Relaxed structures: I-42d CuAlS2(101) on P-4m2 AlInP2(100) [zincblende (110)]

3 cells of CuAlS2(101) on 4 of AlInP2(100), with [13-1] along [021]; the film is strained by +1.1% and −2.8% in the plane and +0.6% along its normal. The learned potential PET-MAD placed the film on the substrate, for up to three pairs of terminations. DFT then relaxed up to 6 Å on each side of the interface, with the rest of the substrate held and the rest of the film rigid, and the same atoms of each slab alone.

The strained slab of I-42d CuAlS2(101) alone (24 Al, 24 Cu and 48 S atoms), relaxed in r2SCAN+rVV10:
96
Lattice="7.9992 5.688 0 -7.9992 5.688 0 0 0 32" pbc="T T F"
S -3.143 3.743 6.999
S 2.19 3.743 6.998
S -0.476 9.431 6.999
Cu -4.719 5.029 7.559
Cu 0.614 5.029 7.559
Cu 5.947 5.029 7.559
Cu 0.8 2.511 8.233
Cu -1.866 8.199 8.233
Cu 3.467 8.198 8.233
S -6.248 6.13 8.559
S -0.915 6.13 8.559
S 4.418 6.13 8.559
Al -2.253 4.318 8.95
Al 3.08 4.318 8.95
Al 0.413 10.006 8.95
S -0.891 2.638 9.665
S -3.557 8.326 9.665
S 1.776 8.326 9.665
Al -4.824 6.558 10.277
Al 0.509 6.558 10.277
Al 5.842 6.558 10.277
S -3.462 4.862 10.812
S 1.871 4.862 10.812
S -0.795 10.55 10.812
Cu 0.493 3.139 11.419
Cu -2.174 8.827 11.419
Cu 3.159 8.827 11.419
S 1.887 1.422 12.04
S -0.779 7.11 12.039
S 4.554 7.11 12.039
Cu -7.5 5.371 12.621
Cu -2.167 5.371 12.621
Cu 3.166 5.371 12.621
S -0.793 3.657 13.253
S 4.54 3.657 13.253
S 1.874 9.345 13.253
Al -2.148 1.955 13.799
Al -4.815 7.643 13.799
Al 0.518 7.643 13.799
S -3.488 5.931 14.402
S 1.845 5.931 14.402
S 7.178 5.931 14.402
Al -4.817 4.219 15.004
Al 0.516 4.219 15.004
Al 5.849 4.219 15.004
S -3.458 2.517 15.551
S 1.875 2.517 15.551
S -0.792 8.205 15.551
Cu 0.498 0.805 16.181
Cu -2.169 6.493 16.181
Cu 3.164 6.493 16.181
S -6.107 4.775 16.772
S -0.774 4.775 16.772
S 4.559 4.775 16.772
Cu -2.167 3.059 17.361
Cu 3.166 3.059 17.361
Cu 0.5 8.746 17.361
S -0.793 1.344 17.993
S -3.459 7.032 17.993
S 1.874 7.032 17.993
Al -4.815 5.33 18.539
Al 0.518 5.33 18.539
Al 5.851 5.33 18.539
S -3.488 3.618 19.142
S 1.845 3.618 19.142
S -0.821 9.306 19.142
Al 0.516 1.906 19.744
Al -2.151 7.594 19.744
Al 3.182 7.594 19.744
S -6.146 5.87 20.279
S -0.813 5.87 20.279
S 4.52 5.87 20.279
Cu -2.127 4.128 20.982
Cu 3.206 4.128 20.982
Cu 0.539 9.816 20.982
S -0.776 2.372 21.52
S -3.442 8.06 21.52
S 1.891 8.06 21.52
Cu -4.983 6.409 22.165
Cu 0.349 6.409 22.165
Cu 5.682 6.409 22.165
S -3.571 4.667 22.658
S 1.762 4.667 22.658
S -0.904 10.355 22.658
Al 0.5 2.881 23.349
Al -2.166 8.569 23.349
Al 3.167 8.569 23.349
Al -1.742 5.023 23.843
Al 3.591 5.023 23.843
Al 0.924 10.711 23.843
S -6.119 6.973 24.049
S -0.787 6.973 24.049
S 4.546 6.973 24.049
S -0.832 3.459 25
S 4.501 3.459 25
S 1.834 9.147 25

The interface (44 Al, 24 Cu, 20 In, 40 P and 48 S atoms), relaxed in r2SCAN+rVV10:
176
Lattice="7.9992 5.688 0 -7.9992 5.688 0 0 0 51.2" pbc="T T F"
P -2.005 3.938 6.775
P 1.995 3.938 6.775
P -2.005 9.625 6.775
P 1.995 9.625 6.775
In -4.005 5.266 7.357
In -0.006 5.266 7.357
In 3.994 5.266 7.357
In -0.006 10.954 7.357
P 0 1.528 8.913
Al -1.999 2.82 8.864
Al 2.001 2.82 8.864
P -4 7.216 8.913
P 0 7.216 8.913
P 3.999 7.216 8.913
Al -1.999 8.508 8.864
Al 2.001 8.508 8.864
P -1.998 4.105 10.906
P 2.001 4.105 10.906
P -1.998 9.793 10.906
P 2.001 9.793 10.906
In -3.997 5.67 10.953
In 0.002 5.67 10.953
In 4.002 5.67 10.953
In 0.002 11.358 10.953
P 0 1.55 12.921
Al -2 2.844 12.921
Al 2 2.844 12.921
P -4 7.238 12.921
P 0 7.238 12.921
P 4 7.238 12.921
Al -2 8.532 12.921
Al 2 8.532 12.921
In 0 0 14.921
P -2 4.138 14.921
P 2 4.138 14.921
In -4 5.688 14.921
In 0 5.688 14.921
In 4 5.688 14.921
P -2 9.826 14.921
P 2 9.826 14.921
P 0 1.55 16.921
Al -2 2.844 16.921
Al 2 2.844 16.921
P -4 7.238 16.921
P 0 7.238 16.921
P 4 7.238 16.921
Al -2 8.532 16.921
Al 2 8.532 16.921
In 0 0 18.921
P -2 4.138 18.921
P 2 4.138 18.921
In -4 5.688 18.921
In 0 5.688 18.921
In 4 5.688 18.921
P -2 9.826 18.921
P 2 9.826 18.921
Al -1.998 2.8 20.862
Al 1.962 2.844 20.886
P -4.032 7.281 20.874
P 0.018 7.28 20.903
P 0.002 1.492 20.953
P 4.008 7.2 20.963
Al -1.998 8.539 20.953
Al 2.026 8.549 20.977
P -2.084 4.343 22.644
P 2.011 4.205 22.821
In 0.005 5.702 22.859
In -4.147 5.752 22.86
In 4.126 5.621 22.97
In 7.961 5.67 23.037
P -1.944 9.685 23.052
P 1.995 9.744 23.107
Al -2.123 3.064 24.534
P -0.197 1.776 24.834
Al 1.858 2.936 24.787
P -4.151 7.343 24.814
P 0.029 7.046 25.004
P 4.336 7.085 25.028
Al 2.19 8.171 24.983
Al -1.925 8.469 25.212
S -0.581 10.171 26.342
S -2.684 4.508 26.415
S 2.297 4.492 26.475
Al 6.35 6.52 26.668
Al -4.078 6.253 26.847
Al 0.863 6.189 26.993
S 2.179 8.071 27.456
S -2.852 8.028 27.63
S -0.37 2.275 27.883
Al 0.839 9.787 28.069
Al 3.752 4.052 28.171
Al -1.601 3.998 28.32
S -5.62 5.745 28.459
S 5.011 5.854 28.551
S -0.313 5.784 28.838
Cu 3.656 7.543 29.227
Cu 1.169 1.735 29.467
Cu -1.59 7.584 29.451
S 2.448 3.543 29.941
S -3.036 3.603 29.992
S -0.275 9.352 29.965
Cu -4.468 5.359 30.435
Cu 6.209 5.361 30.428
Cu 1.08 5.263 30.565
S 2.387 7.048 31.11
S -0.32 1.311 31.173
S -2.99 7.001 31.151
Al -1.658 3.049 31.7
Al 3.704 3.044 31.727
Al 1.025 8.742 31.703
S -5.665 4.779 32.304
S -0.332 4.779 32.304
S 5.001 4.779 32.304
Al 1.006 0.802 32.906
Al -1.661 6.49 32.906
Al 3.672 6.49 32.906
S -2.968 2.504 33.453
S 2.364 2.504 33.453
S -0.302 8.192 33.453
Cu -4.346 4.216 34.084
Cu 0.987 4.216 34.084
Cu -1.679 9.904 34.084
S -0.285 0.246 34.674
S -2.951 5.934 34.674
S 2.382 5.934 34.674
Cu -1.677 1.963 35.264
Cu -4.344 7.651 35.264
Cu 0.989 7.651 35.264
S -0.303 3.678 35.895
S 5.03 3.677 35.895
S 2.363 9.366 35.895
Al -6.992 5.379 36.441
Al -1.659 5.379 36.441
Al 3.674 5.379 36.441
S -5.665 7.092 37.044
S -0.332 7.092 37.044
S 5.001 7.092 37.044
Al -4.327 3.115 37.646
Al 1.006 3.115 37.646
Al -1.661 8.803 37.646
S -2.968 4.817 38.194
S 2.364 4.817 38.194
S -0.302 10.505 38.194
Cu -4.346 6.529 38.824
Cu 0.987 6.529 38.824
Cu 6.32 6.529 38.824
S -0.285 2.559 39.414
S -2.951 8.247 39.414
S 2.382 8.247 39.414
Cu -1.682 4.276 40.013
Cu 3.651 4.276 40.013
Cu 0.985 9.964 40.013
S -5.634 5.998 40.626
S -0.301 5.998 40.626
S 5.032 5.998 40.626
Al 1.017 2.014 41.173
Al -1.65 7.702 41.173
Al 3.683 7.702 41.173
S -3.053 3.782 41.776
S 2.28 3.782 41.776
S -0.386 9.47 41.776
Al -4.421 5.459 42.495
Al 0.912 5.459 42.495
Al 6.245 5.459 42.495
S -0.426 1.595 42.873
S -3.092 7.283 42.873
S 2.241 7.283 42.873
Cu -1.342 3.665 43.203
Cu 3.991 3.665 43.203
Cu 1.324 9.353 43.203
Cu -6.887 6.176 43.836
Cu -1.555 6.176 43.836
Cu 3.778 6.176 43.836
S -5.315 4.907 44.45
S 0.018 4.907 44.45
S 5.351 4.907 44.45

The strained slab of I-42d CuAlS2(101) alone (24 Al, 24 Cu and 48 S atoms), relaxed in r2SCAN+rVV10:
96
Lattice="7.9992 5.688 0 -7.9992 5.688 0 0 0 32" pbc="T T F"
S -3.006 4.616 6.966
S 2.327 4.617 6.968
S -0.34 10.306 6.968
S -0.293 2.441 7.964
S -2.96 8.128 7.964
S 2.374 8.128 7.964
Al -3.94 6.181 8.106
Al 1.393 6.183 8.107
Al 6.725 6.183 8.107
Al -1.683 4.043 8.63
Al 3.65 4.043 8.631
Al 0.984 9.731 8.631
S -5.75 5.832 9.32
S -0.417 5.831 9.32
S 4.916 5.832 9.32
Cu 0.886 1.917 9.844
Cu -1.781 7.605 9.844
Cu 3.552 7.605 9.844
S -2.941 3.561 10.474
S 2.391 3.561 10.474
S -0.275 9.249 10.474
Cu -4.335 5.298 11.02
Cu 0.998 5.298 11.02
Cu 6.331 5.298 11.02
S -0.321 1.346 11.71
S -2.988 7.034 11.71
S 2.345 7.034 11.71
Al -1.662 3.065 12.256
Al 3.671 3.065 12.256
Al 1.004 8.753 12.256
S -5.667 4.784 12.856
S -0.334 4.784 12.856
S 4.999 4.784 12.856
Al 1.004 0.808 13.458
Al -1.663 6.495 13.458
Al 3.67 6.495 13.458
S -2.97 2.51 14.005
S 2.362 2.51 14.005
S -0.304 8.198 14.005
Cu -4.347 4.222 14.636
Cu 0.985 4.222 14.636
Cu -1.681 9.91 14.636
S -0.286 0.252 15.226
S -2.953 5.94 15.226
S 2.38 5.94 15.226
Cu -1.679 1.968 15.816
Cu -4.346 7.656 15.816
Cu 0.987 7.656 15.816
S -0.305 3.683 16.447
S 5.028 3.683 16.447
S 2.361 9.371 16.447
Al -6.994 5.385 16.993
Al -1.661 5.385 16.993
Al 3.672 5.385 16.993
S -5.667 7.097 17.596
S -0.334 7.097 17.596
S 4.999 7.097 17.596
Al -4.329 3.12 18.198
Al 1.004 3.12 18.198
Al -1.663 8.808 18.198
S -2.97 4.823 18.745
S 2.362 4.823 18.745
S -0.304 10.511 18.745
Cu -4.347 6.535 19.376
Cu 0.986 6.535 19.376
Cu 6.318 6.535 19.376
S -0.286 2.565 19.966
S -2.953 8.253 19.966
S 2.38 8.253 19.966
Cu -1.683 4.281 20.565
Cu 3.649 4.281 20.565
Cu 0.983 9.969 20.565
S -5.636 6.004 21.178
S -0.303 6.004 21.178
S 5.03 6.004 21.178
Al 1.015 2.02 21.725
Al -1.652 7.708 21.725
Al 3.681 7.708 21.725
S -3.055 3.787 22.328
S 2.278 3.787 22.328
S -0.388 9.475 22.328
Al -4.423 5.465 23.047
Al 0.91 5.465 23.047
Al 6.243 5.465 23.047
S -0.428 1.601 23.425
S -3.094 7.289 23.425
S 2.239 7.289 23.425
Cu -1.344 3.671 23.755
Cu 3.989 3.671 23.755
Cu 1.322 9.359 23.755
Cu -6.889 6.181 24.388
Cu -1.556 6.181 24.388
Cu 3.776 6.181 24.388
S -5.317 4.912 25.002
S 0.016 4.912 25.002
S 5.349 4.912 25.002

The interface (44 Al, 24 Cu, 20 In, 40 P and 48 S atoms), relaxed in r2SCAN+rVV10:
176
Lattice="7.9992 5.688 0 -7.9992 5.688 0 0 0 51.2" pbc="T T F"
P -0.003 1.447 6.655
P -4.002 7.135 6.655
P -0.003 7.135 6.655
P 3.997 7.135 6.655
Al -2.002 2.474 7.329
Al 1.998 2.474 7.329
Al -2.002 8.162 7.329
Al 1.998 8.162 7.329
In 0.002 0.021 8.78
In -3.998 5.709 8.78
In 0.002 5.709 8.78
In 4.001 5.709 8.78
P -2 4.163 8.947
P 2 4.163 8.947
P -2 9.851 8.947
P 2 9.851 8.947
P 0.001 1.526 10.867
Al -1.998 2.829 10.924
Al 2.001 2.829 10.924
P -3.999 7.214 10.867
P 0.001 7.214 10.867
P 4.001 7.214 10.867
Al -1.998 8.517 10.924
Al 2.001 8.517 10.924
In 0 0 12.896
P -2 4.138 12.896
P 2 4.138 12.896
In -4 5.688 12.896
In 0 5.688 12.896
In 4 5.688 12.896
P -2 9.826 12.896
P 2 9.826 12.896
P 0 1.55 14.896
Al -2 2.844 14.896
Al 2 2.844 14.896
P -4 7.238 14.896
P 0 7.238 14.896
P 4 7.238 14.896
Al -2 8.532 14.896
Al 2 8.532 14.896
In 0 0 16.895
P -2 4.138 16.895
P 2 4.138 16.895
In -4 5.688 16.895
In 0 5.688 16.895
In 4 5.688 16.895
P -2 9.826 16.895
P 2 9.826 16.895
P 0 1.55 18.895
Al -2 2.844 18.895
Al 2 2.844 18.895
P -4 7.238 18.895
P 0 7.238 18.895
P 4 7.238 18.895
Al -2 8.532 18.895
Al 2 8.532 18.895
P -2.004 4.195 20.826
In -0.003 11.319 20.837
P 1.978 4.112 20.918
In 3.981 5.638 20.855
In 0.009 5.726 20.936
In -4.003 5.751 20.946
P -2.012 9.787 20.937
P 2.024 9.839 20.861
Al -1.991 2.766 22.695
P 0.014 1.52 22.794
P 3.983 7.238 22.798
Al 2.022 8.544 22.845
Al 1.952 2.864 22.972
P -3.998 7.267 23.035
P -0.024 7.304 22.97
Al -2.014 8.603 23.041
P -1.929 3.833 24.719
In -3.87 5.377 24.72
In -0.078 5.49 24.716
In 3.925 5.657 24.732
In 0.109 11.277 24.679
P 2.034 9.742 24.852
P 1.964 4.089 24.979
P 5.967 4.253 25.055
Cu -1.193 2.683 26.427
Cu 1.896 8.417 26.574
S -2.055 6.583 26.731
Cu -2.945 8.66 26.664
S 0.176 1.026 26.949
S 3.092 6.62 26.955
Cu 1.706 4.717 27.233
Cu -1.191 10.46 27.285
Cu -3.339 5.157 27.826
S 3.186 3.072 28.044
S 0.311 8.851 28.114
S -2.384 3.167 28.278
Al 1.671 1.459 28.547
Al -0.949 7.053 28.621
Al 4.33 7.074 28.73
S 0.411 5.297 29.094
S 5.683 5.346 29.235
S -5.068 5.388 29.192
Al 1.669 9.318 29.846
Al -0.914 3.648 29.89
Al 4.402 3.605 29.862
S 0.438 1.941 30.394
S -2.239 7.578 30.41
S 3.003 7.618 30.462
Cu 1.637 5.841 30.96
Cu -3.678 5.88 30.958
Cu 7.033 5.912 30.989
S -2.235 4.195 31.628
S 3.103 4.174 31.613
S 0.417 9.882 31.627
Cu 1.712 2.444 32.204
Cu -0.955 8.132 32.204
Cu 4.378 8.132 32.204
S -4.913 6.417 32.836
S 0.42 6.417 32.836
S 5.752 6.417 32.836
Al -6.269 4.715 33.382
Al -0.936 4.715 33.382
Al 4.397 4.715 33.382
S 0.391 3.003 33.985
S -2.276 8.691 33.985
S 3.057 8.691 33.985
Al -0.938 1.292 34.586
Al -3.605 6.98 34.586
Al 1.728 6.98 34.586
S -2.246 5.277 35.134
S 3.087 5.277 35.134
S 0.421 10.965 35.134
Cu -3.623 3.565 35.764
Cu 1.71 3.565 35.764
Cu -0.956 9.253 35.764
S -2.228 1.847 36.355
S -4.895 7.535 36.355
S 0.438 7.535 36.355
Cu -6.287 5.819 36.944
Cu -0.954 5.819 36.944
Cu 4.378 5.819 36.944
S -4.913 4.104 37.576
S 0.42 4.104 37.576
S 5.752 4.104 37.576
Al -0.936 2.402 38.121
Al -3.603 8.09 38.121
Al 1.73 8.09 38.121
S 0.391 0.69 38.725
S -2.276 6.378 38.725
S 3.057 6.378 38.725
Al -3.605 4.667 39.326
Al 1.728 4.667 39.326
Al -0.938 10.355 39.326
S -2.267 2.943 39.862
S 3.066 2.943 39.862
S 0.4 8.631 39.862
Cu -6.247 6.889 40.565
Cu -0.915 6.889 40.565
Cu 4.418 6.889 40.565
S -4.896 5.132 41.103
S 0.437 5.132 41.103
S 5.769 5.132 41.103
Cu -1.105 3.482 41.747
Cu 4.228 3.482 41.747
Cu 1.562 9.17 41.747
S 0.308 1.739 42.241
S -2.358 7.427 42.241
S 2.974 7.427 42.241
Al -3.62 5.641 42.932
Al 1.712 5.641 42.932
Al 7.045 5.641 42.932
Al 2.136 2.095 43.426
Al -0.53 7.783 43.426
Al 4.803 7.783 43.426
S -2.241 4.045 43.632
S 3.092 4.045 43.632
S 0.426 9.733 43.632
S -4.953 6.219 44.583
S 0.38 6.219 44.583
S 5.713 6.219 44.583
